Relaxed point defects in Cs3AlIn2Te6 (I4/mcm)

Each is one defect in a periodic cell, named by the atoms that it adds and removes. Nearby atoms may have rearranged, and its site needn't be the most stable one. Unless it was free, the lattice is the bulk crystal's, which may come from another functional.

One Te vacancy (Al4Cs12In8Te23, charge +2), loosely relaxed in r2SCAN+rVV10:
47
Lattice="4.5512 -4.5512 11.0605 -4.5512 4.5512 11.0605 -9.1023 -9.1023 0" pbc="T T T"
Cs -4.481 -4.505 1.875
Cs 0.013 -0.032 1.862
Te -7.735 -6.08 3.759
Te -1.427 -3.07 3.824
Cs -4.66 -4.482 5.547
Al -0.001 -4.545 5.534
Cs -8.985 -9.209 5.55
Al -4.496 -9.054 5.554
Al -4.408 0.145 5.603
Te -1.462 -6.005 7.226
Te 1.449 -3.116 7.248
Te -3.06 -1.429 7.239
Te -5.951 -7.616 7.263
Te -10.767 -6.208 7.261
In -4.429 0.108 9.149
Cs -8.995 -9.2 9.166
In -4.51 -9.082 9.183
In -0.014 -4.554 9.163
Cs -4.51 -4.54 9.202
In -9.867 -5.314 9.747
Te -6.044 -10.589 11.04
Te 1.549 -6.009 11.042
Te -5.919 -1.367 11.037
Te -2.895 1.647 10.981
Te -3.001 -7.563 11.075
Te -7.574 -6.06 11.106
Te -10.6 -3.024 11.12
Te -1.45 -2.988 11.055
In -4.534 -9.075 12.856
Cs -4.504 -4.49 12.93
In 0.132 -4.422 12.857
Cs -0.032 0.021 12.933
In -9.009 -4.471 13.016
In -4.48 0.089 12.972
Te -6.073 -7.721 14.83
Te -10.488 -5.936 14.883
Te -1.241 -5.782 14.87
Te -7.569 -3.031 14.926
Te -3.085 -1.417 14.875
Te 1.645 -2.908 14.953
Al -5.48 -10.026 15.885
Cs -4.468 -4.635 16.614
Cs -0.122 0.106 16.595
Te -7.608 -5.971 18.309
Te -1.419 -3.061 18.314
Cs -9.191 -8.995 20.233
Cs -4.535 -4.514 20.258

One Te vacancy (Al4Cs12In8Te23, charge -2), loosely relaxed in r2SCAN+rVV10:
47
Lattice="4.5512 -4.5512 11.0605 -4.5512 4.5512 11.0605 -9.1023 -9.1023 0" pbc="T T T"
Cs -9.164 -8.919 1.858
Cs -4.701 -4.581 1.877
Te -7.7 -6.003 3.847
Te -1.479 -3.12 3.799
Cs -9.076 -9.074 5.535
Cs -4.629 -4.637 5.501
Al -4.575 -9.144 5.579
Al -4.596 -0.053 5.565
Te -5.998 -7.701 7.211
Te -1.493 -6.044 7.223
Te 1.399 -3.159 7.204
Te -10.586 -6.033 7.287
Te -7.662 -3.125 7.26
Te -3.125 -1.489 7.26
Cs -8.908 -9.164 9.206
Cs -4.577 -4.69 9.206
In -9.12 -4.569 9.172
In -0.04 -4.587 9.161
In -4.541 -0.014 9.204
In -4.012 -8.636 9.35
Te -5.831 -10.378 11.059
Te -7.621 -6.06 11.058
Te 1.438 -6.1 11.056
Te -10.606 -3.071 11.065
Te -1.543 -3.109 11.065
Te -6.083 -1.519 11.059
Te -3.025 1.496 11.06
In -4.088 -8.561 12.768
Cs -8.912 -9.161 12.912
Cs -4.595 -4.665 12.936
In -9.116 -4.572 12.95
In -4.562 0.007 12.915
In -0.037 -4.594 12.96
Te -10.586 -6.033 14.835
Te -3.142 -1.477 14.847
Te -6.036 -7.678 14.942
Te -1.5 -6.04 14.901
Te 1.403 -3.165 14.915
Te -7.663 -3.12 14.859
Al -4.59 -9.132 16.541
Cs -4.618 -4.626 16.593
Al -4.603 -0.046 16.556
Cs -0.006 -0.005 16.59
Te -7.69 -6.05 18.245
Te -1.466 -3.134 18.335
Cs -4.67 -4.603 20.243
Cs -9.162 -8.922 20.26

One Te vacancy (Al4Cs12In8Te23, charge +1, atomic moments summing to 0.6 μB), loosely relaxed in r2SCAN+rVV10:
47
Lattice="4.5512 -4.5512 11.0605 -4.5512 4.5512 11.0605 -9.1023 -9.1023 0" pbc="T T T"
Cs 0.001 -0.041 1.848
Cs -4.471 -4.495 1.898
Te -7.719 -6.07 3.697
Te -1.445 -3.09 3.854
Cs -8.997 -9.19 5.547
Al -0.01 -4.555 5.547
Cs -4.673 -4.483 5.54
Al -4.492 -9.049 5.555
Al -4.404 0.145 5.574
Te -10.697 -6.136 7.183
Te -1.476 -6.016 7.235
Te 1.444 -3.109 7.25
Te -3.052 -1.404 7.244
Te -5.962 -7.622 7.258
Cs -9.014 -9.136 9.166
In -4.506 -9.078 9.17
In -0.016 -4.562 9.156
Cs -4.544 -4.544 9.204
In -4.44 0.096 9.18
In -9.909 -5.368 9.838
Te -6.046 -10.597 11.003
Te -2.987 -7.553 11.044
Te 1.545 -6.026 11.007
Te -1.469 -3.008 11.022
Te -5.961 -1.411 11.028
Te -2.927 1.628 11.05
Te -7.516 -6.05 11.214
Te -10.598 -2.976 11.213
In -4.531 -9.07 12.814
In 0.153 -4.41 12.859
Cs -0.047 0.01 12.932
Cs -4.477 -4.483 12.952
In -8.993 -4.448 13.035
In -4.497 0.072 12.969
Te -6.082 -7.705 14.757
Te -10.486 -5.934 14.902
Te -1.258 -5.809 14.87
Te 1.639 -2.909 14.898
Te -3.103 -1.433 14.902
Te -7.556 -3.009 14.962
Al -5.467 -10.005 15.837
Cs -4.474 -4.651 16.608
Cs -0.099 0.093 16.57
Te -7.608 -5.974 18.304
Te -1.396 -3.06 18.316
Cs -9.128 -9.013 20.247
Cs -4.541 -4.542 20.258

One Te vacancy (Al4Cs12In8Te23, charge -1, atomic moments summing to 0.6 μB), relaxed in r2SCAN+rVV10:
47
Lattice="4.5512 -4.5512 11.0605 -4.5512 4.5512 11.0605 -9.1023 -9.1023 0" pbc="T T T"
Cs -9.124 -9.033 1.871
Cs -4.626 -4.571 1.866
Te -7.673 -5.979 3.781
Te -1.452 -3.109 3.816
Cs -9.061 -9.056 5.535
Cs -4.59 -4.598 5.532
Al -4.565 -0.023 5.542
Al -4.543 -9.099 5.596
Te -10.55 -5.994 7.231
Te -1.468 -6.016 7.24
Te -7.641 -3.098 7.238
Te 1.433 -3.118 7.217
Te -3.112 -1.469 7.246
Te -5.977 -7.662 7.272
Cs -9.029 -9.129 9.183
Cs -4.566 -4.631 9.191
In -0.001 -4.55 9.17
In -9.102 -4.549 9.158
In -4.539 -0.007 9.19
In -4.316 -8.897 9.448
Te -6.101 -10.654 11.061
Te 1.445 -6.1 11.056
Te -7.621 -6.047 11.057
Te -10.592 -3.066 11.063
Te -1.542 -3.106 11.065
Te -6.062 -1.513 11.061
Te -3.029 1.498 11.06
In -4.354 -8.857 12.671
Cs -9.029 -9.124 12.938
Cs -4.573 -4.637 12.925
In -4.552 0.006 12.93
In -9.099 -4.553 12.961
In 0.003 -4.556 12.951
Te -6.003 -7.661 14.872
Te -10.55 -5.993 14.889
Te -1.467 -6.017 14.882
Te -7.642 -3.101 14.882
Te 1.435 -3.123 14.903
Te -3.12 -1.46 14.865
Al -4.547 -9.094 16.526
Cs -9.08 -9.075 16.584
Cs -4.583 -4.587 16.602
Al -4.568 -0.02 16.58
Te -7.662 -5.999 18.316
Te -1.45 -3.121 18.314
Cs -9.121 -9.034 20.25
Cs -4.63 -4.581 20.244

One Te vacancy (Al4Cs12In8Te23, charge -3, atomic moments summing to 0.6 μB), relaxed in r2SCAN+rVV10:
47
Lattice="4.5512 -4.5512 11.0605 -4.5512 4.5512 11.0605 -9.1023 -9.1023 0" pbc="T T T"
Cs -9.192 -8.928 1.874
Cs -4.688 -4.547 1.886
Te -7.704 -6.01 3.848
Te -1.478 -3.125 3.795
Cs -9.076 -9.076 5.533
Cs -4.632 -4.636 5.516
Al -4.576 -9.148 5.579
Al -4.599 -0.055 5.551
Te 1.416 -3.139 7.148
Te -6.002 -7.701 7.209
Te -1.507 -6.058 7.179
Te -10.583 -6.028 7.287
Te -7.655 -3.126 7.256
Te -3.13 -1.487 7.262
Cs -8.913 -9.211 9.193
Cs -4.551 -4.686 9.188
In -9.118 -4.561 9.181
In -0.031 -4.581 9.21
In -4.54 -0.015 9.209
In -4.007 -8.636 9.345
Te -5.824 -10.373 11.063
Te 1.548 -6.186 11.072
Te -7.607 -6.072 11.052
Te -10.631 -3.058 11.06
Te -1.641 -3.016 11.084
Te -6.091 -1.524 11.06
Te -3.015 1.505 11.058
In -4.084 -8.558 12.776
Cs -8.919 -9.2 12.931
Cs -4.574 -4.657 12.944
In -9.119 -4.57 12.937
In -0.034 -4.591 12.911
In -4.561 0.009 12.91
Te -10.589 -6.03 14.836
Te -3.146 -1.475 14.843
Te -6.051 -7.689 14.941
Te -1.509 -6.054 14.933
Te -7.664 -3.126 14.862
Te 1.415 -3.154 14.955
Al -4.59 -9.13 16.542
Cs -4.62 -4.615 16.604
Al -4.603 -0.047 16.566
Cs -0.005 -0.008 16.586
Te -7.688 -6.057 18.243
Te -1.465 -3.141 18.337
Cs -9.198 -8.927 20.247
Cs -4.661 -4.562 20.223

One Al vacancy (Al3Cs12In8Te24, charge -3), relaxed in r2SCAN+rVV10:
47
Lattice="4.5512 -4.5512 11.0605 -4.5512 4.5512 11.0605 -9.1023 -9.1023 0" pbc="T T T"
Cs -9.061 -9.135 1.863
Cs -4.514 -4.598 1.86
Te -7.461 -6.195 3.48
Te -1.452 -3.09 3.866
Cs -9.096 -8.811 5.53
Cs -4.837 -4.56 5.529
Al -4.555 -9.1 5.569
Te -1.468 -6.008 7.2
Te 1.465 -3.09 7.199
Te -3.11 -1.451 7.176
Te -5.976 -7.671 7.315
Te -10.789 -6.219 7.605
Te -7.417 -2.882 7.607
In -9.101 -4.552 9.016
In -0.006 -4.545 9.116
In -4.549 -0.006 9.141
Cs -9.074 -9.123 9.186
Cs -4.532 -4.585 9.185
In -4.551 -9.104 9.298
Te -7.625 -6.04 11.022
Te 1.49 -6.046 11.002
Te -10.575 -3.07 11.028
Te -1.495 -3.053 11.017
Te -6.048 -1.489 11.045
Te -3.06 1.491 11.043
Te -6.08 -10.615 11.1
Te -3.026 -7.588 11.101
Cs -9.145 -9.049 12.924
In -9.099 -4.556 12.905
In 0.001 -4.553 12.886
Cs -4.6 -4.518 12.928
In -4.556 0.004 12.943
In -4.557 -9.099 13.135
Te -6.199 -7.451 14.549
Te -1.451 -5.991 14.806
Te 1.446 -3.109 14.805
Te -10.554 -5.989 14.92
Te -7.656 -3.111 14.921
Te -3.106 -1.457 14.92
Al -0.002 -4.55 16.537
Cs -8.825 -9.098 16.589
Cs -4.557 -4.834 16.588
Al -4.552 0.002 16.581
Te -1.44 -3.105 18.247
Te -7.682 -5.98 18.366
Cs -9.12 -9.063 20.247
Cs -4.587 -4.534 20.249

One Al vacancy (Al3Cs12In8Te24, charge -2, atomic moments summing to 0.6 μB), relaxed in r2SCAN+rVV10:
47
Lattice="4.5512 -4.5512 11.0605 -4.5512 4.5512 11.0605 -9.1023 -9.1023 0" pbc="T T T"
Cs -4.51 -4.596 1.868
Cs 0.036 -0.035 1.872
Te -7.449 -6.186 3.466
Te -1.441 -3.099 3.845
Cs -9.103 -8.85 5.522
Cs -4.776 -4.551 5.522
Al -4.556 -9.098 5.602
Te -1.469 -6.009 7.191
Te 1.466 -3.089 7.19
Te -3.106 -1.442 7.16
Te -5.986 -7.662 7.325
Te -10.737 -6.157 7.588
Te -7.463 -2.951 7.588
In -9.105 -4.549 9.114
In -0.003 -4.548 9.098
In -4.549 -0.005 9.118
Cs -9.065 -9.105 9.192
Cs -4.537 -4.587 9.192
In -4.552 -9.104 9.295
Te 1.494 -6.05 10.983
Te -1.497 -3.051 10.993
Te -6.052 -1.495 11.012
Te -3.056 1.495 11.011
Te -6.082 -10.608 11.113
Te -3.028 -7.592 11.112
Te -7.61 -6.049 11.139
Te -10.581 -3.065 11.119
In 0.002 -4.554 12.855
Cs -4.576 -4.494 12.927
In -4.559 0.005 12.913
Cs -0.068 0.031 12.927
In -9.106 -4.548 12.991
In -4.546 -9.109 13.081
Te -6.23 -7.447 14.487
Te -1.453 -5.991 14.783
Te 1.448 -3.106 14.781
Te -3.117 -1.443 14.896
Te -10.566 -5.989 14.958
Te -7.642 -3.109 14.958
Al 0 -4.55 16.51
Cs -8.884 -9.105 16.584
Cs -4.549 -4.801 16.584
Al -4.553 0.002 16.576
Te -1.443 -3.112 18.228
Te -7.676 -5.99 18.373
Cs -9.114 -9.065 20.255
Cs -4.59 -4.557 20.252

One In vacancy (Al4Cs12In7Te24, charge -3), relaxed in r2SCAN+rVV10:
47
Lattice="4.5512 -4.5512 11.0605 -4.5512 4.5512 11.0605 -9.1023 -9.1023 0" pbc="T T T"
Cs -9.106 -8.77 1.857
Cs -4.875 -4.545 1.86
Te -1.45 -3.088 3.776
Te -7.605 -6.048 3.95
Cs -9.047 -9.08 5.542
Cs -4.565 -4.613 5.529
Al -4.553 -9.101 5.589
Al -4.55 -0.002 5.565
Te -10.568 -6.016 7.247
Te -1.428 -5.981 7.21
Te -7.631 -3.092 7.247
Te 1.433 -3.126 7.208
Te -5.976 -7.676 7.305
Te -3.106 -1.447 7.266
In -9.102 -4.552 9.115
In 0.001 -4.55 9.197
Cs -4.556 -4.539 9.181
In -4.546 -0.005 9.225
Cs -0.012 0.007 9.17
In -4.551 -9.102 9.384
Te -6.227 -10.77 10.815
Te -2.869 -7.437 10.81
Te -7.621 -6.045 11.011
Te -10.579 -3.065 11.02
Te 1.5 -6.058 11.092
Te -1.498 -3.052 11.101
Te -6.072 -1.515 11.084
Te -3.024 1.511 11.082
Cs -8.777 -9.107 12.922
Cs -4.548 -4.89 12.917
In -9.098 -4.557 12.92
In -4.553 0.004 12.927
In 0.004 -4.557 12.964
Te -3.1 -1.463 14.826
Te -10.554 -5.987 14.859
Te -1.437 -5.994 14.932
Te -7.648 -3.12 14.858
Te 1.439 -3.113 14.932
Te -6.046 -7.605 15.017
Al -4.55 -9.105 16.459
Al -4.549 -0.002 16.542
Cs -9.093 -9.051 16.594
Cs -4.602 -4.571 16.601
Te -1.434 -3.107 18.334
Te -7.684 -5.975 18.363
Cs -9.09 -9.112 20.238
Cs -4.541 -4.567 20.233

One In vacancy (Al4Cs12In7Te24, charge -2, atomic moments summing to 0.6 μB), relaxed in r2SCAN+rVV10:
47
Lattice="4.5512 -4.5512 11.0605 -4.5512 4.5512 11.0605 -9.1023 -9.1023 0" pbc="T T T"
Cs -9.14 -8.878 1.854
Cs -4.77 -4.512 1.856
Te -7.822 -5.831 3.834
Te -1.459 -3.084 3.79
Cs -9.044 -9.018 5.518
Cs -4.63 -4.614 5.513
Al -4.552 -9.103 5.56
Al -4.551 0.001 5.554
Al -9.099 -4.553 5.664
Te -1.435 -5.989 7.199
Te 1.44 -3.12 7.197
Te -3.101 -1.455 7.246
Te -5.979 -7.671 7.251
Te -10.57 -6.011 7.346
Te -7.63 -3.094 7.347
Cs 0.036 -0.04 9.148
In -9.103 -4.55 9.239
Cs -4.51 -4.591 9.153
In -0.002 -4.549 9.179
In -4.546 -0.004 9.201
In -4.547 -9.104 9.374
Te -6.209 -10.749 10.82
Te -2.891 -7.452 10.821
Te -7.596 -6.068 11.071
Te 1.497 -6.052 11.074
Te -1.496 -3.053 11.087
Te -10.605 -3.041 11.085
Te -6.069 -1.511 11.069
Te -3.03 1.509 11.069
Cs -8.878 -9.142 12.914
Cs -4.511 -4.786 12.907
In -9.098 -4.558 12.938
In -4.553 0.002 12.937
In 0.005 -4.556 12.954
Te -3.094 -1.47 14.842
Te -5.828 -7.827 14.899
Te -10.564 -5.997 14.862
Te -1.442 -5.996 14.916
Te -7.643 -3.106 14.862
Te 1.449 -3.112 14.915
Al -4.55 -0.002 16.546
Cs -9.022 -9.045 16.577
Cs -4.606 -4.634 16.59
Te -7.674 -5.986 18.305
Te -1.447 -3.101 18.318
Cs -9.138 -9.059 20.209
Cs -4.583 -4.521 20.199

One interstitial Te atom (Al4Cs12In8Te25, charge -2), relaxed in r2SCAN+rVV10:
49
Lattice="4.5512 -4.5512 11.0605 -4.5512 4.5512 11.0605 -9.1023 -9.1023 0" pbc="T T T"
Cs -0.074 -0.247 1.824
Cs -4.414 -4.694 1.899
Te -7.651 -6.12 3.711
Te -1.582 -3.218 4.1
Cs 0.002 -0.07 5.484
Al -4.52 -0.043 5.461
Cs -4.635 -4.648 5.558
Te -10.607 -6.099 7.052
Te -7.756 -3.306 7.23
Te -3.098 -1.502 7.181
Te -6.011 -7.741 7.309
Te -1.488 -6.178 7.34
Te 1.411 -3.189 7.263
In -4.147 0.363 8.976
Cs 0.061 -0.115 9.116
In -4.539 -9.191 9.22
In -9.357 -4.731 9.182
Cs -4.513 -4.672 9.168
In -0.075 -4.588 9.183
Te -2.541 1.962 10.532
Te -2.971 -7.702 11.047
Te 1.412 -6.097 11.034
Te -1.578 -3.055 11.05
Te -6.092 -10.679 11.069
Te -7.708 -6.138 11.056
Te -10.807 -3.131 11.073
Te -6.836 -2.752 11.06
Te -5.566 -0.329 11.279
In -4.529 -9.177 12.886
In -0.047 -4.574 12.895
In -9.154 -4.537 12.935
Cs -0.11 -0.036 12.88
Cs -4.47 -4.588 13.008
In -3.685 0.754 13.432
Te -6.001 -7.712 14.769
Te -1.424 -6.08 14.843
Te 1.47 -3.139 14.782
Te -10.57 -6.049 14.943
Te -7.682 -3.218 14.959
Te -3.106 -1.665 15.117
Al -4.573 -9.206 16.47
Cs 0 -0.034 16.532
Al -4.616 -0.168 16.649
Cs -4.57 -4.701 16.652
Al -9.115 -4.631 16.66
Te -1.414 -3.129 18.175
Te -7.662 -6.093 18.35
Cs -0.131 -0.007 20.171
Cs -4.375 -4.751 20.284

One interstitial Te atom (Al4Cs12In8Te25, charge -1, atomic moments summing to 0.6 μB), relaxed in r2SCAN+rVV10:
49
Lattice="4.5512 -4.5512 11.0605 -4.5512 4.5512 11.0605 -9.1023 -9.1023 0" pbc="T T T"
Cs -4.478 -4.721 1.885
Cs -0.091 -0.14 1.873
Te -7.663 -6.103 3.757
Te -1.47 -3.148 4.025
Al -9.142 -4.665 5.458
Cs -4.572 -4.648 5.521
Al -4.508 -0.034 5.453
Cs 0.025 -0.029 5.505
Te -10.602 -6.082 7.186
Te -7.708 -3.264 7.18
Te -3.075 -1.496 7.167
Te -6.008 -7.745 7.289
Te -1.422 -6.114 7.293
Te 1.463 -3.144 7.293
In -4.153 0.346 8.961
Cs -4.477 -4.708 9.142
In -4.55 -9.202 9.205
In -9.229 -4.59 9.177
In -0.043 -4.561 9.2
Cs 0.037 -0.085 9.16
Te -2.652 1.836 10.789
Te -2.991 -7.725 11.05
Te -7.722 -6.144 11.048
Te -6.104 -10.678 11.063
Te 1.412 -6.092 11.054
Te -10.821 -3.145 11.06
Te -1.572 -3.053 11.063
Te -6.844 -2.861 11.063
Te -5.724 -0.369 11.175
In -4.549 -9.192 12.903
In -9.19 -4.562 12.923
In -0.033 -4.559 12.913
Cs -0.031 -0.055 12.914
Cs -4.459 -4.674 12.998
In -3.889 0.561 13.264
Te -6.004 -7.73 14.812
Te 1.487 -3.126 14.805
Te -10.615 -6.083 14.894
Te -1.404 -6.082 14.854
Te -7.71 -3.254 14.94
Te -3.066 -1.572 15.035
Cs -9.074 -9.118 16.577
Al -9.151 -4.668 16.636
Cs -4.567 -4.647 16.612
Al -4.534 -0.081 16.662
Te -1.404 -3.11 18.162
Te -7.667 -6.095 18.332
Cs -0.108 -0.049 20.198
Cs -4.441 -4.745 20.259

One interstitial Te atom (Al4Cs12In8Te25, charge -3, atomic moments summing to 0.6 μB), loosely relaxed in r2SCAN+rVV10:
49
Lattice="4.5512 -4.5512 11.0605 -4.5512 4.5512 11.0605 -9.1023 -9.1023 0" pbc="T T T"
Cs -0.056 -0.239 1.839
Cs -4.424 -4.717 1.894
Te -7.651 -6.121 3.708
Te -1.588 -3.213 4.114
Cs -0.004 -0.095 5.472
Al -4.521 -0.047 5.47
Cs -4.643 -4.665 5.56
Te -10.623 -6.11 6.98
Te -7.718 -3.294 7.163
Te -3.095 -1.491 7.205
Te -6.002 -7.749 7.296
Te 1.399 -3.197 7.253
Te -1.494 -6.183 7.356
In -4.141 0.37 9.008
Cs 0.063 -0.08 9.109
In -4.539 -9.199 9.218
In -9.378 -4.731 9.214
Cs -4.527 -4.692 9.155
In -0.081 -4.583 9.196
Te -2.523 1.978 10.524
Te -2.974 -7.7 11.047
Te 1.415 -6.107 11.031
Te -1.599 -3.031 11.042
Te -6.849 -2.771 11.046
Te -6.114 -10.679 11.065
Te -7.601 -6.205 11.073
Te -10.899 -3.011 11.109
Te -5.559 -0.357 11.298
In -4.535 -9.185 12.885
In -0.045 -4.558 12.894
In -9.133 -4.505 12.874
Cs -0.11 -0.005 12.874
Cs -4.491 -4.609 13.01
In -3.69 0.76 13.452
Te -5.996 -7.713 14.771
Te -1.426 -6.081 14.849
Te 1.471 -3.135 14.804
Te -10.564 -6.038 14.95
Te -7.656 -3.206 14.989
Te -3.11 -1.67 15.125
Al -4.563 -9.205 16.473
Cs -0.018 -0.047 16.538
Cs -4.56 -4.718 16.641
Al -9.103 -4.632 16.64
Al -4.632 -0.183 16.653
Te -1.402 -3.127 18.194
Te -7.661 -6.096 18.344
Cs -0.114 0.007 20.152
Cs -4.381 -4.79 20.292

One interstitial Cs atom (Al4Cs13In8Te24, charge +1), loosely relaxed in r2SCAN+rVV10:
49
Lattice="4.5512 -4.5512 11.0605 -4.5512 4.5512 11.0605 -9.1023 -9.1023 0" pbc="T T T"
Cs -0.032 -0.041 1.85
Cs -4.653 -4.478 1.912
Te -7.637 -6.095 3.826
Te -1.374 -3.043 3.914
Cs -4.51 -4.617 5.491
Al -4.491 0.02 5.531
Cs 0.004 -0.038 5.538
Al -9.097 -4.7 5.556
Te -5.957 -7.785 7.187
Te -10.638 -6.17 7.187
Te -1.399 -5.995 7.183
Te -7.673 -3.302 7.336
Te 1.495 -3.095 7.262
Te -3.138 -1.468 7.299
In -4.605 -9.291 9.15
Cs -4.339 -4.977 9.051
Cs 0.039 -0.159 9.143
In -4.185 0.403 9.098
In -9.208 -4.884 9.165
In -0.158 -4.376 9.159
Te -7.608 -6.374 11.048
Cs -6.653 -2.983 11.013
Te -6.109 -10.748 11.052
Te -3.094 -7.821 11.056
Te 1.268 -5.811 11.054
Te -10.474 -3.17 11.054
Te -1.786 -2.957 11.066
Te -6.091 0.232 11.084
Te -2.562 1.745 11.057
In -9.191 -4.877 12.937
In -4.616 -9.284 12.956
In -0.157 -4.387 12.961
Cs 0.045 -0.152 12.968
In -4.168 0.429 13.043
Cs -4.363 -4.957 13.057
Te -7.656 -3.294 14.762
Te -3.133 -1.461 14.818
Te -5.967 -7.782 14.925
Te -10.625 -6.162 14.916
Te -1.408 -5.998 14.936
Te 1.488 -3.102 14.86
Al -9.083 -4.692 16.546
Cs -4.504 -4.608 16.618
Al -4.482 0.023 16.593
Cs -0.013 -0.045 16.578
Te -1.375 -3.051 18.226
Te -7.63 -6.1 18.274
Cs -4.644 -4.48 20.206
Cs -0.025 -0.044 20.264

One interstitial Cs atom (Al4Cs13In8Te24, charge +2, atomic moments summing to 0.6 μB), relaxed in r2SCAN+rVV10:
49
Lattice="4.5512 -4.5512 11.0605 -4.5512 4.5512 11.0605 -9.1023 -9.1023 0" pbc="T T T"
Cs -9.056 -9.064 1.887
Cs -4.76 -4.539 1.962
Te -7.659 -6.093 3.863
Te -1.428 -3.005 3.948
Cs -4.516 -4.637 5.52
Al -9.11 -4.678 5.573
Al -4.504 0.002 5.57
Cs 0 -0.046 5.57
Te -1.391 -6.049 7.144
Te -5.966 -7.782 7.196
Te -10.636 -6.15 7.219
Te 1.514 -3.147 7.218
Te -7.655 -3.279 7.333
Te -3.206 -1.459 7.405
In -4.618 -9.307 9.141
Cs -4.33 -4.999 9.078
In -0.077 -4.499 9.073
In -4.248 0.528 9.066
In -9.173 -4.84 9.165
Cs 0.043 -0.17 9.173
Te -7.588 -6.317 11.048
Cs -6.557 -2.883 11.043
Te -6.117 -10.763 11.055
Te -3.111 -7.842 11.056
Te 1.468 -5.846 11.053
Te -10.444 -3.149 11.061
Te -1.594 -3.136 11.064
Te -6.278 0.395 11.065
Te -2.619 1.744 11.056
In -9.163 -4.846 12.944
Cs 0.047 -0.163 12.939
In -4.629 -9.297 12.969
Cs -4.341 -4.996 13.035
In -0.072 -4.506 13.044
In -4.243 0.542 13.056
Te -3.207 -1.459 14.702
Te -7.65 -3.277 14.772
Te -5.978 -7.779 14.921
Te -10.628 -6.151 14.893
Te 1.513 -3.147 14.897
Te -1.395 -6.049 14.973
Al -9.102 -4.677 16.536
Cs -0.01 -0.054 16.543
Al -4.501 -0.001 16.546
Cs -4.51 -4.626 16.593
Te -7.651 -6.1 18.24
Te -1.429 -3.007 18.177
Cs -9.051 -9.063 20.226
Cs -4.756 -4.544 20.155

One interstitial Al atom (Al5Cs12In8Te24, charge +3), relaxed in r2SCAN+rVV10:
49
Lattice="4.5512 -4.5512 11.0605 -4.5512 4.5512 11.0605 -9.1023 -9.1023 0" pbc="T T T"
Cs -4.573 -4.282 1.889
Cs -0.105 0.037 1.894
Te -7.628 -6.004 3.762
Te -1.429 -3.102 3.891
Cs -4.496 -4.654 5.494
Al -4.529 -0.01 5.501
Al -4.729 -9.306 5.601
Cs -9.17 -9.019 5.553
Al 0.05 -4.544 5.585
Te -5.982 -7.657 7.184
Te -7.584 -3.081 7.191
Te 1.53 -3.063 7.221
Te -3.071 -1.483 7.203
Te -10.526 -6.003 7.252
Te -1.401 -5.977 7.27
In -9.047 -4.535 9.025
In -4.322 0.172 9.007
In -4.513 -9.104 9.132
Cs -9.038 -9.116 9.207
Cs -4.438 -4.535 9.153
In 0.053 -4.51 9.186
Te -6.017 -10.592 11.002
Te -3.012 -7.604 10.98
Te 1.548 -6.006 11.046
Te -1.439 -3.014 11.051
Te -6.009 -1.475 11.115
Te -3.051 1.46 11.137
Te -7.524 -5.808 11.168
Te -10.316 -2.987 11.166
Al -7.721 -3.21 11.957
In -4.511 -9.093 12.882
In 0.016 -4.551 12.934
Cs -4.266 -4.622 12.955
Cs 0.071 -0.123 12.952
In -9.599 -5.057 13.095
In -4.501 0.01 13.104
Te -7.77 -3.274 14.63
Te -5.955 -7.662 14.835
Te -1.432 -6.004 14.906
Te 1.471 -3.113 14.881
Te -3.071 -1.48 14.946
Te -10.841 -6.314 15.123
Al -4.507 -9.105 16.527
Cs -9 -9.194 16.612
Cs -4.597 -4.537 16.56
Te -7.635 -6.026 18.236
Te -1.427 -3.101 18.283
Cs -4.488 -4.459 20.221
Cs -9.078 -9.075 20.264

One interstitial Al atom (Al5Cs12In8Te24, charge +2, atomic moments summing to 0.6 μB), relaxed in r2SCAN+rVV10:
49
Lattice="4.5512 -4.5512 11.0605 -4.5512 4.5512 11.0605 -9.1023 -9.1023 0" pbc="T T T"
Cs -4.587 -4.315 1.892
Cs -0.065 0.047 1.924
Te -7.621 -5.998 3.74
Te -1.431 -3.09 3.928
Cs -4.461 -4.702 5.475
Al -4.528 -0.014 5.53
Cs -9.163 -9.004 5.592
Al 0.068 -4.517 5.626
Te -7.523 -3.016 7.077
Te -5.966 -7.664 7.189
Te -10.468 -5.956 7.22
Te -3.066 -1.469 7.233
Te -1.382 -5.966 7.301
Te 1.538 -3.056 7.297
In -8.969 -4.441 8.955
In -4.511 -9.107 9.128
Cs -4.397 -4.501 9.129
In -4.42 0.081 9.089
Cs -9.041 -9.061 9.233
In 0.073 -4.5 9.232
Te -6.017 -10.6 11.008
Te -3.006 -7.599 10.975
Te -7.408 -5.775 10.974
Te -10.299 -2.886 10.988
Te 1.567 -6.014 11.086
Te -1.433 -3.006 11.093
Te -3.064 1.457 11.149
Te -6.037 -1.503 11.186
Al -7.83 -3.312 11.956
In -4.51 -9.086 12.868
In -9.807 -5.294 12.919
Cs -4.296 -4.619 12.95
In 0.023 -4.559 12.96
Cs 0.074 -0.097 12.985
In -4.51 0.021 13.129
Te -7.852 -3.351 14.603
Te -5.963 -7.649 14.81
Te -1.43 -6.005 14.921
Te 1.477 -3.121 14.904
Te -3.073 -1.466 14.976
Te -10.886 -6.381 15.289
Al -4.481 -9.068 16.49
Cs -4.654 -4.492 16.545
Cs -8.99 -9.193 16.636
Al -9.283 -4.766 16.609
Te -7.633 -6.016 18.242
Te -1.422 -3.105 18.305
Cs -4.46 -4.432 20.192
Cs -9.036 -9.074 20.291
